Relaxed crystal structures

Co2N (Fd-3m), relaxed in r2SCAN:
{"group": "Fd-3m", "origin": 2, "cell": {"a": 7.623}, "sites": [["Co", "32e", 0.2529, 0.2529, 0.2529], ["N", "16c", 0, 0, 0]]}
